Relaxed structures from a DFT study of SiCl3OC(CH3)(CHC(CH3)(O)) adsorbed on Ni/Si-terminated NiSi(111)

They can include metastable forms and reference structures, such as a clean host or a free molecule. Learned potentials proposed many of the starting structures, and made any amorphous part.

A slab (C5Cl3H7Ni56O2Si65), relaxed in rev-vdW-DF2 with the first 68 atoms held:
138
Lattice="12.7812 0 0 -2.3901 12.0786 0 0 0 27.5" pbc="T T F"
Si 12.391 1.375 6
Si 5.402 4.395 6
Si 11.195 7.415 6
Si 4.207 10.434 6
Ni 7.761 0.351 6.214
Ni 0.773 3.371 6.214
Ni 6.566 6.391 6.214
Ni -0.422 9.41 6.214
Si 2.795 2.331 6.349
Si 8.588 5.351 6.349
Si 1.6 8.37 6.349
Si 7.393 11.39 6.349
Si 8.068 2.721 6.425
Si 1.08 5.741 6.425
Si 6.873 8.76 6.425
Si -0.115 11.78 6.425
Ni 10.09 1.681 6.56
Ni 3.102 4.701 6.56
Ni 8.895 7.721 6.56
Ni 1.907 10.74 6.56
Si 5.46 0.657 6.774
Si 11.253 3.677 6.774
Si 4.265 6.697 6.774
Si 10.058 9.716 6.774
Ni 4.741 2.824 7.511
Ni 10.534 5.844 7.511
Ni 3.546 8.863 7.511
Ni 9.339 11.883 7.511
Ni 1.213 1.257 7.78
Ni 7.007 4.277 7.78
Ni 0.018 7.296 7.78
Ni 5.811 10.316 7.78
Si 7.483 0.404 8.517
Si 0.494 3.424 8.517
Si 6.288 6.443 8.517
Si -0.701 9.463 8.517
Ni 8.646 2.4 8.731
Ni 1.658 5.42 8.731
Ni 7.451 8.439 8.731
Ni 0.463 11.459 8.731
Si 10.668 1.36 8.866
Si 3.16 1.75 8.942
Si 3.68 4.379 8.866
Si 8.953 4.77 8.942
Si 9.473 7.399 8.866
Si 1.965 7.789 8.942
Si 2.485 10.419 8.866
Si 7.758 10.809 8.942
Ni 5.182 0.71 9.077
Ni 10.975 3.73 9.077
Ni 3.987 6.749 9.077
Ni 9.78 9.769 9.077
Si 6.345 2.706 9.291
Si -0.643 5.725 9.291
Si 5.15 8.745 9.291
Si -1.838 11.765 9.291
Ni -0.167 1.853 10.028
Ni 5.627 4.873 10.028
Ni -1.362 7.892 10.028
Ni 4.432 10.912 10.028
Ni 9.087 0.286 10.296
Ni 2.099 3.305 10.296
Ni 7.892 6.325 10.296
Ni 0.903 9.345 10.296
Si 8.368 2.453 11.033
Si 1.38 5.472 11.033
Si 7.173 8.492 11.033
Si 0.185 11.512 11.033
Ni 9.524 4.437 11.224
Ni 8.344 10.479 11.215
Ni 3.715 1.463 11.312
Ni 2.529 7.478 11.308
Si 5.748 0.389 11.414
Si 11.532 3.368 11.418
Si 4.053 3.793 11.447
Si 4.539 6.384 11.428
Si 10.36 9.411 11.428
Si 2.885 9.807 11.361
Si 11.024 0.77 11.481
Si 9.83 6.799 11.486
Ni 6.08 2.729 11.584
Ni -0.941 5.736 11.56
Ni 4.887 8.747 11.566
Ni -2.134 11.784 11.571
Si 1.417 1.71 11.778
Si 7.244 4.744 11.768
Si 0.219 7.753 11.823
Si 6.058 10.771 11.759
Ni 6.49 6.909 12.535
Ni 0.675 3.912 12.584
Ni -0.494 9.957 12.592
Ni 1.773 11.33 12.636
Ni 7.601 0.899 12.683
Ni 9.914 2.322 12.846
Ni 2.937 5.314 12.841
Ni 8.759 8.356 12.843
Ni 4.543 3.396 13.631
Si 9.21 4.39 13.634
Ni 3.303 9.388 13.561
Si 8.021 10.381 13.613
Ni 11.482 0.44 13.707
Ni 10.328 6.513 13.726
Si 2.148 7.371 13.695
Si 3.331 1.068 13.941
Ni 6.846 4.672 13.942
Si -0.468 5.478 13.915
Ni 5.663 10.563 13.921
Si -1.737 11.424 13.949
Ni 0.985 1.596 13.955
Si 11.847 2.839 14.003
Si 4.873 5.797 14.026
Ni -0.107 7.778 14.05
Si 5.224 8.307 13.954
Si 10.691 8.903 14.036
Si 3.654 11.628 14.004
Si 6.545 2.421 14.108
Si 2.371 3.38 14.101
Si 9.289 0.427 14.162
Si 8.101 6.562 14.22
Si 1.162 9.866 14.287
O 1.12 10.857 15.648
C 3.869 0.202 15.676
C 5.421 0.281 15.709
C 6.149 1.637 15.918
H 8.005 0.616 16.387
O 5.273 2.618 16.528
H 3.361 11.652 16.496
C 7.387 1.438 16.782
H 8.007 2.345 16.83
H 2.088 0.361 16.852
C 3.117 0.747 16.882
H 3.072 1.842 16.881
Cl 3.639 4.849 17.485
Si 5.317 3.703 17.721
Cl 6.962 4.921 17.689
H 3.589 0.409 17.82
H 7.085 1.151 17.804
Cl 5.236 2.806 19.561

A slab (C5Cl3H7Ni56O2Si65), relaxed in rev-vdW-DF2 with the first 68 atoms held:
138
Lattice="12.7812 0 0 -2.3901 12.0786 0 0 0 27.5" pbc="T T F"
Si 12.391 1.375 6
Si 5.402 4.395 6
Si 11.195 7.415 6
Si 4.207 10.434 6
Ni 7.761 0.351 6.214
Ni 0.773 3.371 6.214
Ni 6.566 6.391 6.214
Ni -0.422 9.41 6.214
Si 2.795 2.331 6.349
Si 8.588 5.351 6.349
Si 1.6 8.37 6.349
Si 7.393 11.39 6.349
Si 8.068 2.721 6.425
Si 1.08 5.741 6.425
Si 6.873 8.76 6.425
Si -0.115 11.78 6.425
Ni 10.09 1.681 6.56
Ni 3.102 4.701 6.56
Ni 8.895 7.721 6.56
Ni 1.907 10.74 6.56
Si 5.46 0.657 6.774
Si 11.253 3.677 6.774
Si 4.265 6.697 6.774
Si 10.058 9.716 6.774
Ni 4.741 2.824 7.511
Ni 10.534 5.844 7.511
Ni 3.546 8.863 7.511
Ni 9.339 11.883 7.511
Ni 1.213 1.257 7.78
Ni 7.007 4.277 7.78
Ni 0.018 7.296 7.78
Ni 5.811 10.316 7.78
Si 7.483 0.404 8.517
Si 0.494 3.424 8.517
Si 6.288 6.443 8.517
Si -0.701 9.463 8.517
Ni 8.646 2.4 8.731
Ni 1.658 5.42 8.731
Ni 7.451 8.439 8.731
Ni 0.463 11.459 8.731
Si 10.668 1.36 8.866
Si 3.16 1.75 8.942
Si 3.68 4.379 8.866
Si 8.953 4.77 8.942
Si 9.473 7.399 8.866
Si 1.965 7.789 8.942
Si 2.485 10.419 8.866
Si 7.758 10.809 8.942
Ni 5.182 0.71 9.077
Ni 10.975 3.73 9.077
Ni 3.987 6.749 9.077
Ni 9.78 9.769 9.077
Si 6.345 2.706 9.291
Si -0.643 5.725 9.291
Si 5.15 8.745 9.291
Si -1.838 11.765 9.291
Ni -0.167 1.853 10.028
Ni 5.627 4.873 10.028
Ni -1.362 7.892 10.028
Ni 4.432 10.912 10.028
Ni 9.087 0.286 10.296
Ni 2.099 3.305 10.296
Ni 7.892 6.325 10.296
Ni 0.903 9.345 10.296
Si 8.368 2.453 11.033
Si 1.38 5.472 11.033
Si 7.173 8.492 11.033
Si 0.185 11.512 11.033
Ni 3.741 1.423 11.209
Ni 9.517 4.449 11.231
Ni 2.526 7.463 11.226
Ni 8.318 10.518 11.297
Si 5.766 0.37 11.422
Si 11.029 0.798 11.412
Si 11.54 3.4 11.415
Si 4.54 6.397 11.416
Si 10.326 9.414 11.423
Si 4.027 3.795 11.5
Ni -0.949 5.755 11.532
Si 9.816 6.807 11.508
Si 2.834 9.831 11.484
Ni 6.054 2.747 11.57
Ni 4.851 8.773 11.568
Ni -2.12 11.793 11.564
Si 1.453 1.723 11.765
Si 7.237 4.744 11.796
Si 0.237 7.761 11.791
Si 6.019 10.779 11.789
Ni 6.484 6.931 12.545
Ni -0.501 9.948 12.534
Ni 7.692 0.908 12.611
Ni 0.633 3.914 12.677
Ni 9.958 2.337 12.805
Ni 1.762 11.403 12.841
Ni 2.934 5.36 12.861
Ni 8.728 8.362 12.878
Ni 11.502 0.396 13.588
Si 3.443 1.384 13.603
Si 2.219 7.429 13.627
Ni 4.505 3.508 13.736
Si 9.238 4.342 13.693
Ni 10.33 6.487 13.742
Ni 3.332 9.535 13.714
Si 7.952 10.423 13.688
Si -0.417 5.541 13.836
Ni 1.076 1.563 13.929
Si 6.436 2.386 13.92
Si 5.273 8.419 13.93
Si -1.749 11.38 13.935
Ni 6.841 4.649 13.98
Si 4.896 5.879 14.018
Ni -0.131 7.763 13.993
Si 10.672 8.89 14.027
Ni 5.652 10.714 13.985
Si 3.698 11.912 14.021
Si 11.833 2.691 14.106
Si 8.098 6.526 14.243
Si 1.124 9.635 14.239
Si 9.335 0.646 14.274
Si 2.294 3.505 14.27
O 9.195 1.137 15.888
C 11.566 3.035 16.068
C 10.138 3.277 16.446
O -0.41 4.218 16.355
H 11.659 0.917 16.545
H 6.963 2.411 16.537
C 9.117 2.382 16.451
H 0.452 1.748 16.617
C 12.159 1.85 16.839
H 9.921 4.242 16.91
C 7.835 2.623 17.178
Cl 1.637 6.087 17.293
H 7.764 3.657 17.539
Si -0.188 5.228 17.605
Cl 11.165 6.695 17.654
H 12.02 1.996 17.921
H 7.775 1.937 18.039
Cl -0.198 4.296 19.426

A slab (C5Cl3H7Ni56O2Si65), relaxed in rev-vdW-DF2 with the first 68 atoms held:
138
Lattice="12.7812 0 0 -2.3901 12.0786 0 0 0 27.5" pbc="T T F"
Si 12.391 1.375 6
Si 5.402 4.395 6
Si 11.195 7.415 6
Si 4.207 10.434 6
Ni 7.761 0.351 6.214
Ni 0.773 3.371 6.214
Ni 6.566 6.391 6.214
Ni -0.422 9.41 6.214
Si 2.795 2.331 6.349
Si 8.588 5.351 6.349
Si 1.6 8.37 6.349
Si 7.393 11.39 6.349
Si 8.068 2.721 6.425
Si 1.08 5.741 6.425
Si 6.873 8.76 6.425
Si -0.115 11.78 6.425
Ni 10.09 1.681 6.56
Ni 3.102 4.701 6.56
Ni 8.895 7.721 6.56
Ni 1.907 10.74 6.56
Si 5.46 0.657 6.774
Si 11.253 3.677 6.774
Si 4.265 6.697 6.774
Si 10.058 9.716 6.774
Ni 4.741 2.824 7.511
Ni 10.534 5.844 7.511
Ni 3.546 8.863 7.511
Ni 9.339 11.883 7.511
Ni 1.213 1.257 7.78
Ni 7.007 4.277 7.78
Ni 0.018 7.296 7.78
Ni 5.811 10.316 7.78
Si 7.483 0.404 8.517
Si 0.494 3.424 8.517
Si 6.288 6.443 8.517
Si -0.701 9.463 8.517
Ni 8.646 2.4 8.731
Ni 1.658 5.42 8.731
Ni 7.451 8.439 8.731
Ni 0.463 11.459 8.731
Si 10.668 1.36 8.866
Si 3.16 1.75 8.942
Si 3.68 4.379 8.866
Si 8.953 4.77 8.942
Si 9.473 7.399 8.866
Si 1.965 7.789 8.942
Si 2.485 10.419 8.866
Si 7.758 10.809 8.942
Ni 5.182 0.71 9.077
Ni 10.975 3.73 9.077
Ni 3.987 6.749 9.077
Ni 9.78 9.769 9.077
Si 6.345 2.706 9.291
Si -0.643 5.725 9.291
Si 5.15 8.745 9.291
Si -1.838 11.765 9.291
Ni -0.167 1.853 10.028
Ni 5.627 4.873 10.028
Ni -1.362 7.892 10.028
Ni 4.432 10.912 10.028
Ni 9.087 0.286 10.296
Ni 2.099 3.305 10.296
Ni 7.892 6.325 10.296
Ni 0.903 9.345 10.296
Si 8.368 2.453 11.033
Si 1.38 5.472 11.033
Si 7.173 8.492 11.033
Si 0.185 11.512 11.033
Ni 3.721 1.423 11.226
Ni 2.546 7.463 11.209
Ni 8.322 10.489 11.231
Ni 9.513 4.478 11.297
Si 5.735 0.358 11.416
Si 11.521 3.375 11.423
Si 4.571 6.409 11.422
Si 9.834 6.837 11.412
Si 10.345 9.439 11.415
Si 11.011 0.768 11.508
Si 4.029 3.792 11.484
Si 2.832 9.835 11.499
Ni -2.144 11.795 11.532
Ni 6.046 2.733 11.568
Ni -0.925 5.754 11.564
Ni 4.859 8.786 11.57
Si 1.433 1.722 11.791
Si 7.214 4.74 11.79
Si 0.258 7.762 11.765
Si 6.042 10.783 11.796
Ni 7.68 0.892 12.545
Ni 0.694 3.909 12.534
Ni 6.497 6.947 12.61
Ni -0.562 9.953 12.677
Ni 2.957 5.363 12.841
Ni 8.763 8.376 12.805
Ni 9.923 2.323 12.878
Ni 1.739 11.399 12.861
Si 3.414 1.389 13.627
Ni 10.307 6.434 13.588
Si 2.248 7.423 13.603
Ni 11.525 0.447 13.742
Ni 4.527 3.496 13.713
Si 9.147 4.383 13.688
Ni 3.31 9.547 13.736
Si 8.042 10.381 13.692
Si -1.612 11.579 13.836
Si 6.468 2.379 13.93
Si -0.554 5.34 13.935
Ni -0.119 7.601 13.928
Si 5.241 8.425 13.921
Ni 1.064 1.723 13.993
Si 11.868 2.851 14.027
Ni 6.847 4.675 13.985
Si 4.893 5.873 14.021
Ni 5.646 10.688 13.98
Si 3.701 11.918 14.018
Si 10.638 8.73 14.105
Si 9.293 0.487 14.243
Si 2.318 3.595 14.239
Si 8.14 6.685 14.274
Si 1.1 9.543 14.269
O 8.001 7.175 15.889
C 10.373 9.072 16.067
C 8.946 9.315 16.447
O -1.602 10.255 16.354
H 10.466 6.954 16.544
C 7.924 8.42 16.453
H 5.77 8.452 16.539
H -0.741 7.785 16.615
C 10.967 7.887 16.838
H 8.73 10.28 16.912
C 6.642 8.661 17.18
Cl 2.846 0.034 17.288
H 6.573 9.694 17.544
Si -1.373 11.264 17.604
Cl 12.379 0.66 17.656
H 10.83 8.033 17.92
H 6.581 7.973 18.04
Cl -1.383 10.331 19.424

A slab (C5Cl3H7Ni56O2Si65), relaxed in rev-vdW-DF2 with the first 68 atoms held:
138
Lattice="12.7812 0 0 -2.3901 12.0786 0 0 0 27.5" pbc="T T F"
Si 12.391 1.375 6
Si 5.402 4.395 6
Si 11.195 7.415 6
Si 4.207 10.434 6
Ni 7.761 0.351 6.214
Ni 0.773 3.371 6.214
Ni 6.566 6.391 6.214
Ni -0.422 9.41 6.214
Si 2.795 2.331 6.349
Si 8.588 5.351 6.349
Si 1.6 8.37 6.349
Si 7.393 11.39 6.349
Si 8.068 2.721 6.425
Si 1.08 5.741 6.425
Si 6.873 8.76 6.425
Si -0.115 11.78 6.425
Ni 10.09 1.681 6.56
Ni 3.102 4.701 6.56
Ni 8.895 7.721 6.56
Ni 1.907 10.74 6.56
Si 5.46 0.657 6.774
Si 11.253 3.677 6.774
Si 4.265 6.697 6.774
Si 10.058 9.716 6.774
Ni 4.741 2.824 7.511
Ni 10.534 5.844 7.511
Ni 3.546 8.863 7.511
Ni 9.339 11.883 7.511
Ni 1.213 1.257 7.78
Ni 7.007 4.277 7.78
Ni 0.018 7.296 7.78
Ni 5.811 10.316 7.78
Si 7.483 0.404 8.517
Si 0.494 3.424 8.517
Si 6.288 6.443 8.517
Si -0.701 9.463 8.517
Ni 8.646 2.4 8.731
Ni 1.658 5.42 8.731
Ni 7.451 8.439 8.731
Ni 0.463 11.459 8.731
Si 10.668 1.36 8.866
Si 3.16 1.75 8.942
Si 3.68 4.379 8.866
Si 8.953 4.77 8.942
Si 9.473 7.399 8.866
Si 1.965 7.789 8.942
Si 2.485 10.419 8.866
Si 7.758 10.809 8.942
Ni 5.182 0.71 9.077
Ni 10.975 3.73 9.077
Ni 3.987 6.749 9.077
Ni 9.78 9.769 9.077
Si 6.345 2.706 9.291
Si -0.643 5.725 9.291
Si 5.15 8.745 9.291
Si -1.838 11.765 9.291
Ni -0.167 1.853 10.028
Ni 5.627 4.873 10.028
Ni -1.362 7.892 10.028
Ni 4.432 10.912 10.028
Ni 9.087 0.286 10.296
Ni 2.099 3.305 10.296
Ni 7.892 6.325 10.296
Ni 0.903 9.345 10.296
Si 8.368 2.453 11.033
Si 1.38 5.472 11.033
Si 7.173 8.492 11.033
Si 0.185 11.512 11.033
Ni 3.732 1.417 11.23
Ni 2.543 7.471 11.236
Ni 8.33 10.481 11.218
Ni 9.505 4.469 11.266
Si 5.734 0.338 11.419
Si 11.518 3.387 11.416
Si 4.045 3.777 11.442
Si 4.551 6.424 11.378
Si 10.361 9.437 11.412
Si 11.005 0.78 11.5
Si 9.826 6.831 11.473
Si 2.86 9.802 11.521
Ni 6.052 2.712 11.554
Ni -0.938 5.77 11.584
Ni 4.886 8.771 11.569
Ni -2.132 11.806 11.573
Si 1.446 1.717 11.787
Si 7.221 4.733 11.796
Si 0.262 7.758 11.787
Si 6.036 10.792 11.779
Ni 7.672 0.9 12.536
Ni 0.686 3.889 12.519
Ni 6.444 6.966 12.634
Ni -0.474 9.94 12.555
Ni 2.897 5.271 12.797
Ni 8.743 8.415 12.828
Ni 9.929 2.368 12.874
Ni 1.773 11.34 12.87
Si 3.392 1.303 13.635
Si 2.314 7.363 13.646
Si 8.008 10.467 13.61
Ni 11.496 0.48 13.725
Ni 4.494 3.404 13.661
Si 9.172 4.444 13.668
Ni 10.302 6.525 13.706
Si 4.828 5.732 13.817
Ni 3.457 9.438 13.775
Si 6.446 2.339 13.925
Si -0.548 5.357 13.933
Si -1.764 11.385 13.941
Ni 1.039 1.584 13.976
Si 11.902 2.855 14.03
Ni 6.825 4.645 13.994
Ni -0.103 7.631 13.977
Si 10.723 8.866 14.014
Ni 5.671 10.764 13.959
Si 3.699 11.881 14.03
Si 2.278 3.486 14.236
Si 8.089 6.697 14.242
Si 5.569 8.494 14.179
Si 1.188 9.511 14.221
Si 9.281 0.573 14.252
O 6.128 8 15.696
C 7.277 7.174 15.978
H 8.47 8.92 16.424
C 6.772 5.865 16.538
H 5.688 5.778 16.622
H 7.323 2.688 16.938
O 8.883 4.915 16.941
C 8.201 7.964 16.899
C 7.501 4.822 16.998
H 9.125 7.409 17.108
H 5.838 3.55 17.426
Cl 10.449 2.373 17.498
C 6.932 3.545 17.515
Cl -1.068 5.455 17.518
H 7.685 8.179 17.849
Si 10.066 4.334 17.907
H 7.198 3.382 18.572
Cl 9.552 4.536 19.873
